Relaxed structures: amorphous Fe80B14Si6

A learned potential made each cell by melting and quenching, and DFT then relaxed it at 0 K.

A cell of the glass, with its volume free (14 B, 80 Fe and 6 Si atoms), relaxed in r2SCAN:
100
Lattice="10.3215 0 0 0 10.3215 0 0 0 10.3215" pbc="T T T"
Fe 6.353 0.632 0.111
Fe 9.009 8.886 0.229
Fe 10.312 1.005 0.434
B 7.143 4.123 0.412
Fe 5.343 5.372 0.391
Fe 1.56 7.785 0.581
Fe 4.204 1.589 0.877
B 10.137 3.026 0.871
B 6.954 9.001 1.053
Fe 3.025 5.406 1.349
Fe 9.717 6.615 1.358
Fe 1.966 2.759 1.467
B 4.089 3.663 1.546
Fe 2.365 10.272 1.467
Fe 3.734 7.618 1.595
Fe 8.164 0.387 1.703
Fe 4.93 9.704 1.798
Fe 6.086 3.081 1.978
Fe 8.525 3.485 2.034
Fe 7.397 5.549 1.969
Fe 6.035 7.459 2.175
Fe 0.216 9.3 2.162
Fe 0.417 4.278 2.482
Fe 8.319 8.116 2.533
Fe 10.304 1.731 2.647
Fe 1.365 6.423 2.655
B 5.75 1.181 2.879
Fe 5.095 5.206 3.022
Fe 3.725 2.125 3.152
B 3.294 6.5 3.318
Fe 2.345 8.527 3.293
Fe 2.91 4.43 3.451
Fe 7.639 1.87 3.615
Fe 6.756 9.568 3.573
Fe 1.895 0.547 3.727
Fe 9.103 5.625 3.836
Si 10.235 7.603 3.934
Si 7.193 4.279 3.971
Fe 4.409 10.298 4.045
Fe 9.287 0.114 4.059
Si 1.582 2.775 4.271
Fe 7.002 6.857 4.261
Fe 4.679 7.693 4.365
Fe 5.44 2.829 4.537
Fe 9.501 3.091 4.5
B 3.891 5.722 4.792
Fe 0.913 4.998 4.913
Fe 2.157 6.891 5.203
Fe 0.635 9.203 5.264
Fe 6.624 0.907 5.444
Fe 8.43 8.628 5.455
Fe 2.89 9.21 5.56
Fe 5.627 5.005 5.739
B 9.413 4.862 5.801
Fe 1.059 1.089 5.896
Fe 3.688 1.268 5.94
Fe 3.215 4.069 5.864
Fe 6.132 8.88 6.039
B 5.97 6.928 6.087
Fe 7.797 3.439 6.224
Fe 8.921 1.189 6.331
Fe 7.846 6.075 6.439
Fe 10.257 6.983 6.45
Fe 0.378 3.281 6.638
Fe 3.987 6.781 6.742
Fe 5.306 2.817 6.993
B 5.681 0.476 7.14
B 7.463 10.099 7.109
Fe 4.242 9.415 7.288
Si 10.143 9.327 7.41
Si 2.289 0.148 7.722
Fe 2.56 2.658 7.701
Fe 1.864 5.3 7.701
Fe 9.6 4.943 7.827
Fe 2.004 7.994 7.824
Fe 8.142 8.144 7.933
Fe 7.086 1.704 8.09
B 8.973 2.899 8.054
Fe 4.452 4.727 8.139
Fe 0.261 1.308 8.2
Fe 6.024 6.681 8.193
Fe 7.117 4.338 8.514
B 8.148 6.159 8.55
B 4.337 7.932 8.513
Fe 4.44 1.17 8.667
Fe 6.215 9.421 8.664
Fe 8.592 0.153 8.92
Fe 10.071 7.135 9.068
Fe 0.572 3.315 9.314
Fe 3.307 6.485 9.465
Fe 0.911 9.529 9.525
Fe 2.218 1.367 9.77
Fe 5.583 3.033 9.796
Fe 3.432 9.363 9.777
Fe 3.082 3.785 9.856
Fe 8.273 2.4 10.14
Fe 9.067 4.8 10.185
Si 1.128 5.423 10.283
Fe 7.535 6.983 10.319
Fe 5.37 7.991 10.292

A cell of the glass, with its volume free (14 B, 80 Fe and 6 Si atoms), relaxed in r2SCAN:
100
Lattice="10.3139 0 0 0 10.3139 0 0 0 10.3139" pbc="T T T"
Fe 9.797 3.744 0.07
Fe 1.897 3.634 0.391
Fe 7.126 4.255 0.384
Fe 1.54 7.604 0.601
Si 0.553 1.438 0.711
Fe 3.059 9.519 0.749
Fe 8.414 1.976 0.814
Fe 4.87 0.769 0.951
Fe 4.484 3.854 1.076
Fe 8.962 5.802 1.088
Fe 7.097 0.066 1.337
Fe 3.765 6.923 1.299
Fe 9.494 9.803 1.46
Fe 1.067 5.415 1.551
Fe 2.946 2.044 1.802
Fe 6.171 6.231 1.817
Fe 7.85 7.995 1.84
B 1.002 9.106 1.895
Fe 6.303 2.374 2.137
Fe 5.246 8.752 2.327
Fe 0.472 3.202 2.486
Fe 10.246 7.39 2.504
Fe 8.138 3.877 2.55
Fe 1.358 0.624 2.693
Fe 3.019 4.361 2.812
Si 3.735 0.195 2.966
B 9.884 5.18 3.032
Fe 2.545 8.597 3.012
Fe 8.984 1.482 3.124
Fe 5.672 4.51 3.421
Si 2.074 6.406 3.399
Fe 8.012 6.018 3.63
Fe 7.929 9.774 3.617
Fe 5.888 0.442 3.656
B 2.178 2.557 3.714
Fe 4.396 2.463 3.826
Fe 4.425 6.854 3.757
B 8.77 7.933 3.857
Fe 0.086 9.38 4
Fe 6.65 7.903 4.35
Fe 1.213 4.423 4.523
Fe 0.587 1.68 4.628
Fe 9.257 3.955 4.631
Fe 7.109 2.161 4.786
Fe 10.202 6.597 4.793
B 7.239 4.415 4.887
Fe 4.423 9.059 4.87
Fe 2.431 0.241 4.962
B 9.054 0.411 5.114
Fe 3.542 5.091 5.109
Fe 1.893 7.918 5.233
B 9.087 2.088 5.501
Fe 5.882 5.899 5.598
Fe 2.841 2.782 5.715
Fe 5.398 3.528 5.84
Fe 8.789 8.717 5.845
Fe 6.789 10.069 5.981
Fe 4.584 0.873 6.137
Fe 8.116 6.147 6.252
B 1.956 4.491 6.417
Si 4.021 7.198 6.398
B 6.865 7.895 6.393
Fe 0.487 10.185 6.515
Fe 0.342 2.797 6.629
Fe 8.135 3.58 6.698
Fe 10.288 5.143 6.784
Fe 2.765 9.161 7.072
Fe 8.601 0.873 7.178
Si 6.437 1.916 7.316
Fe 2.005 6.385 7.257
Fe 10.26 7.537 7.348
Si 2.236 1.201 7.437
Fe 5.302 8.946 7.444
Fe 3.954 5.026 7.521
Fe 4.194 2.545 7.835
Fe 5.988 6.728 7.928
B 9.617 9.391 7.949
Fe 6.26 4.306 8.175
Fe 7.784 8.489 8.166
Fe 1.864 3.747 8.272
B 9.85 3.802 8.303
Fe 8.459 5.392 8.632
Fe 4.12 0.081 8.837
Fe 0.307 1.856 8.824
Fe 8.101 2.661 8.906
B 1.419 7.484 8.903
Fe 3.582 7.743 8.97
Fe 1.289 9.664 9.048
Fe 6.656 0.274 9.108
Fe 0.414 5.657 9.286
B 3.755 3.817 9.389
Fe 9.072 0.174 9.559
Fe 2.816 1.747 9.76
Fe 5.629 2.445 9.783
Fe 2.701 5.654 9.756
Fe 9.664 7.939 9.783
Fe 5.097 5.641 9.885
Fe 7.27 6.889 10.029
Fe 5.551 8.573 10.212
B 7.779 8.981 10.258

A cell of the glass, with its volume free (14 B, 80 Fe and 6 Si atoms), relaxed in r2SCAN:
100
Lattice="10.3211 0 0 0 10.3211 0 0 0 10.3211" pbc="T T T"
B 1.488 2.684 0.23
Fe 6.154 1.153 0.322
Fe 0.741 7.265 0.312
B 0.974 9.493 0.311
Fe 1.94 4.837 0.377
Fe 3.531 2.726 0.55
Fe 8.842 0.777 0.569
Fe 7.236 9.102 0.568
Fe 7.924 3.016 0.72
B 6.77 7.12 0.742
Fe 4.555 5.03 1.055
Fe 7.058 5.145 1.085
Fe 4.906 7.873 1.082
Fe 3.808 0.331 1.175
Fe 8.862 6.889 1.501
Fe 1.158 1.074 1.599
Fe 10.149 3.145 1.61
Fe 5.545 2.776 1.916
B 1.907 3.147 1.851
B 8.869 4.717 2.007
Fe 2.111 9.191 2.019
Fe 9.821 9.193 2.02
B 7.251 1.459 2.126
Fe 2.704 6.757 2.072
Fe 0.56 5.409 2.269
B 7.89 10.12 2.317
Fe 5.737 10.183 2.349
B 6.019 4.561 2.711
Fe 3.129 4.507 2.805
Fe 7.248 8.036 2.839
Fe 5.3 6.337 3.002
Fe 9.232 1.397 3.078
Fe 3.54 2.158 3.072
Fe 7.616 3.339 3.07
Si 4.154 8.352 3.206
Fe 1.185 2.613 3.744
Fe 7.76 5.727 3.67
Fe 9.881 7.202 3.813
Si 0.923 0.022 3.884
Fe 3.585 0.068 4.102
Fe 6.134 1.377 4.189
Fe 9.633 4.09 4.191
Fe 1.86 8.101 4.193
Fe 8.738 9.644 4.208
Fe 1.393 5.47 4.526
Fe 5.555 3.913 4.603
Fe 6.082 9.237 4.554
Fe 3.656 6.162 4.861
Fe 3.222 3.804 5.045
B 4.423 2.082 5.06
Si 8.046 2.394 5.134
Fe 5.946 6.627 5.273
Fe 10.091 1.309 5.522
Fe 8.084 7.72 5.504
Fe 2.424 1.634 5.581
Fe 3.948 8.419 5.594
Fe 7.651 4.653 5.95
Fe 9.786 5.819 6.014
Fe 7.597 0.164 6.157
Fe 0.993 3.537 6.183
Fe 2.041 9.775 6.185
Fe 4.786 0.427 6.324
Fe 10.032 9.08 6.253
Fe 1.698 7.317 6.467
Fe 6.004 8.629 6.8
Fe 6.387 2.406 6.906
Si 2.741 5.106 6.895
Fe 4.019 2.812 7.096
Fe 5.352 4.741 7.103
Fe 9.152 3.089 7.169
Fe 7.104 6.461 7.457
Fe 4.369 6.887 7.518
B 2.929 0.956 7.553
Fe 0.843 1.128 7.598
Si 8.077 8.617 7.847
B 8.982 5.346 7.93
Fe 10 7.142 8.029
Fe 3.758 9.246 8.009
Fe 9.061 0.4 8.072
Fe 0.752 4.94 8.275
Fe 6.48 0.011 8.508
Fe 2.161 2.934 8.538
Fe 1.156 9.063 8.489
Fe 7.514 4.318 8.722
Fe 2.238 6.788 8.747
Fe 4.433 1.134 8.945
Si 7.691 2.009 8.952
Fe 3.647 4.753 9.03
Fe 5.858 8.073 9.138
Fe 10.105 2.519 9.46
Fe 5.544 3.284 9.52
Fe 5.725 5.816 9.486
B 0.165 0.374 9.563
Fe 8.127 6.814 9.558
Fe 2.186 0.739 9.676
Fe 9.385 8.924 9.804
Fe 9.57 4.993 10.22
Fe 3.045 8.602 10.154
B 5.093 9.683 10.181
B 3.587 6.524 10.314

A cell of the glass, with its volume free (14 B, 80 Fe and 6 Si atoms), relaxed in r2SCAN:
100
Lattice="10.3303 0 0 0 10.3303 0 0 0 10.3303" pbc="T T T"
Fe 9.952 7.374 0.043
B 3.105 8.518 0.134
Fe 2.748 5.113 0.175
Fe 6.999 0.615 0.295
Fe 0.937 9.453 0.446
B 4.46 3.772 0.48
Fe 6.712 4.704 0.506
Fe 5.224 9.082 0.461
B 4.795 5.514 0.575
Fe 7.884 8.691 0.767
Fe 9.649 1.41 0.896
Si 1.729 1.409 0.976
Fe 4.486 1.519 1.123
Fe 0.461 5.451 1.604
Fe 3.656 6.999 1.56
Fe 2.819 3.3 1.7
Fe 8.895 3.832 1.668
Fe 6.043 6.846 1.796
Fe 6.877 2.433 1.945
Fe 8.427 6.374 1.908
Fe 3.239 9.639 1.971
Fe 1.509 7.733 2.055
Si 8.258 0.157 2.386
Fe 5.001 4.557 2.397
Fe 5.834 10.309 2.428
B 7.114 4.752 2.503
Fe 0.43 0.207 2.74
Fe 9.621 8.375 2.656
Fe 0.677 3.053 2.771
Fe 2.478 5.242 2.949
Fe 2.63 1.279 3.216
Fe 7.255 8.492 3.327
Fe 4.726 2.425 3.446
B 4.43 6.275 3.408
Fe 8.915 2.119 3.487
Fe 4.745 8.341 3.556
B 2.613 3.26 3.818
Fe 8.939 4.865 3.825
Fe 0.455 6.381 3.921
Fe 2.07 9.237 4.043
Fe 6.557 6.087 4.076
Fe 6.743 3.62 4.23
Fe 6.812 1.048 4.348
Fe 4.45 0.246 4.54
Fe 2.748 6.964 4.526
Fe 4.036 4.637 4.698
Fe 8.908 10.297 4.775
Fe 0.901 1.544 4.946
Si 0.038 8.582 4.924
Fe 8.512 7.189 5.097
B 2.606 0.43 5.34
Fe 1.6 4.34 5.33
B 5.392 2.415 5.43
Fe 9.52 3.119 5.475
Si 4.891 6.897 5.537
Fe 3.345 2.347 5.566
Fe 6.492 8.813 5.654
Si 9.967 5.392 6.012
Fe 3.474 8.85 5.959
Fe 7.735 5.002 6.081
B 7.564 0.348 6.326
Fe 7.301 2.55 6.294
Fe 1.056 7.155 6.424
Fe 5.479 4.667 6.464
Fe 1.138 9.9 6.536
Fe 5.542 0.481 6.645
Fe 8.677 8.908 6.941
Fe 9.521 1.029 6.984
Si 3.162 4.013 7.225
Fe 3.375 6.425 7.286
Fe 1.166 2.584 7.373
Fe 6.289 6.885 7.434
Fe 3.128 0.74 7.454
B 2.285 8.27 7.547
Fe 5.092 2.611 7.591
Fe 9.318 3.721 7.798
Fe 8.881 6.476 7.822
Fe 1.142 5.107 7.981
Fe 7.437 1.374 8.266
Fe 4.198 8.841 8.287
Fe 7.082 4.413 8.368
Fe 0.251 8.592 8.356
Fe 6.696 9.08 8.637
B 9.734 1.938 8.876
Fe 4.72 4.761 8.902
B 2.132 9.289 8.917
Fe 5.15 0.661 9.04
Fe 1.084 0.84 8.998
B 8.597 8.215 9.001
Fe 3.158 2.639 9.436
Fe 2.06 7.153 9.368
Fe 9.075 10.199 9.385
Fe 4.76 7.024 9.61
Fe 7.275 6.77 9.759
Fe 5.898 2.696 9.856
Fe 9.115 5.115 9.908
B 0.796 5.565 9.93
Fe 3.194 0.17 10.008
Fe 8.266 2.822 9.977
Fe 0.636 3.362 10.083
